Relaxed point defects in HgCu7TeI7 (R3m)

Each is one defect in a periodic cell, named by the atoms that it adds and removes. Nearby atoms may have rearranged, and its site needn't be the most stable one. Unless it was free, the lattice is the bulk crystal's, which may come from another functional.

One interstitial H atom (Cu28HHg4I28Te4, charge +1), loosely relaxed in r2SCAN:
65
Lattice="-8.5921 -4.9607 7.1401 0 9.9214 7.1401 -8.5921 4.9607 -7.1401" pbc="T T T"
Hg -8.58 5.128 -6.792
Te -8.907 4.764 -4.164
H -7.465 5.709 -3.782
I -12.904 2.442 -0.954
I -8.597 2.591 -1.002
I -4.3 2.42 -0.937
I -10.72 6.155 -0.91
I -6.492 6.152 -0.895
I -8.615 9.882 -0.936
Cu -10.794 3.697 -0.011
Cu -6.397 3.683 -0.004
Cu -2.201 3.701 -0.014
Cu -8.619 7.433 0.009
Cu -10.738 11.137 0.009
Cu -6.499 11.132 -0.013
Hg -8.572 0.123 0.483
Hg -12.931 7.646 0.488
Hg -4.216 7.698 0.504
I -12.885 -0.071 2.624
I -4.363 -0.039 2.639
I -15.068 3.729 2.604
I -10.742 3.662 2.618
I -6.471 3.659 2.62
I -2.153 3.664 2.623
I -8.612 7.414 2.634
I -10.77 11.1 2.64
I -6.433 11.086 2.626
Te -8.628 -0.034 3.113
Te -12.901 7.414 3.113
Te -4.321 7.379 3.114
Cu -12.865 4.945 3.39
Cu -4.319 4.91 3.393
Cu -10.749 1.216 3.549
Cu -8.599 4.95 3.511
Cu -10.764 8.635 3.548
Cu -6.451 8.616 3.533
Cu -2.204 8.638 3.545
Cu -8.573 12.263 3.475
Cu -6.508 1.208 3.552
Cu -2.28 1.243 3.583
Cu -0.055 4.978 3.555
Cu -4.293 12.334 3.562
Cu -14.578 1.499 3.739
I -8.601 -2.346 6.106
I -12.904 5.096 6.092
I -4.312 5.082 6.102
I -10.721 1.191 6.222
I -6.498 1.208 6.221
I -8.611 4.909 6.182
I -15.005 8.631 6.222
I -10.784 8.634 6.222
I -6.427 8.619 6.206
I -2.215 8.625 6.229
Cu -6.415 -1.243 7.097
Cu -10.708 6.182 7.132
Cu -6.503 6.168 7.124
Cu -12.889 9.91 7.105
Cu -4.34 9.883 7.135
Cu -8.614 2.463 7.155
I -8.618 2.466 9.791
I -10.759 6.133 9.765
I -6.459 6.143 9.759
Cu -8.61 7.415 10.505
Cu -6.447 3.688 10.66
Cu -4.341 7.413 10.662

One interstitial H atom (Cu28HHg4I28Te4, charge -1), loosely relaxed in r2SCAN:
65
Lattice="-8.5921 -4.9607 7.1401 0 9.9214 7.1401 -8.5921 4.9607 -7.1401" pbc="T T T"
Hg -8.592 5.134 -6.703
Te -8.589 4.924 -4.07
I -8.583 2.46 -1.214
I -10.853 6.226 -1.09
I -6.339 6.235 -1.096
I -12.893 2.436 -0.977
I -4.282 2.436 -0.975
I -8.592 9.849 -0.958
Cu -14.969 3.685 -0.05
Cu -2.202 3.682 -0.052
Cu -10.671 11.122 -0.053
Cu -6.512 11.121 -0.05
Cu -9.943 4.162 0.317
Cu -7.254 4.189 0.319
Cu -8.593 6.614 0.298
Hg -8.59 0.212 0.472
Hg -12.909 7.639 0.463
Hg -4.279 7.638 0.46
H -8.602 4.993 0.778
Cu -8.591 4.963 2.434
I -12.874 -0.055 2.593
I -4.31 -0.051 2.592
I -15.07 3.692 2.58
I -2.106 3.687 2.582
I -10.792 11.134 2.575
I -6.385 11.137 2.58
I -10.862 3.603 2.736
I -6.319 3.606 2.726
I -8.592 7.59 2.78
Te -8.591 -0.043 3.114
Te -12.895 7.428 3.081
Te -4.287 7.425 3.094
Cu -8.588 12.362 3.213
Cu -15.032 1.209 3.383
Cu -2.151 1.201 3.389
Cu -12.965 4.972 3.423
Cu -4.212 4.962 3.427
Cu -10.738 1.144 3.586
Cu -6.446 1.15 3.587
Cu -10.815 8.721 3.594
Cu -6.369 8.722 3.596
I -8.585 -2.349 6.086
I -12.881 5.115 6.109
I -4.299 5.109 6.112
I -10.668 1.19 6.244
I -6.511 1.196 6.249
I -8.592 4.918 6.238
I -15.007 8.627 6.202
I -6.384 8.637 6.25
I -2.176 8.627 6.199
I -10.792 8.641 6.251
Cu -10.668 6.182 7.137
Cu -6.513 6.179 7.138
Cu -12.907 9.933 7.092
Cu -4.275 9.935 7.093
Cu -8.595 2.503 7.177
I -8.589 2.454 9.801
I -10.732 6.149 9.758
I -6.44 6.148 9.759
Cu -8.585 7.406 10.529
Cu -8.59 0.001 10.709
Cu -10.746 3.698 10.659
Cu -6.434 3.697 10.663
Cu -12.83 7.416 10.696
Cu -4.34 7.421 10.693
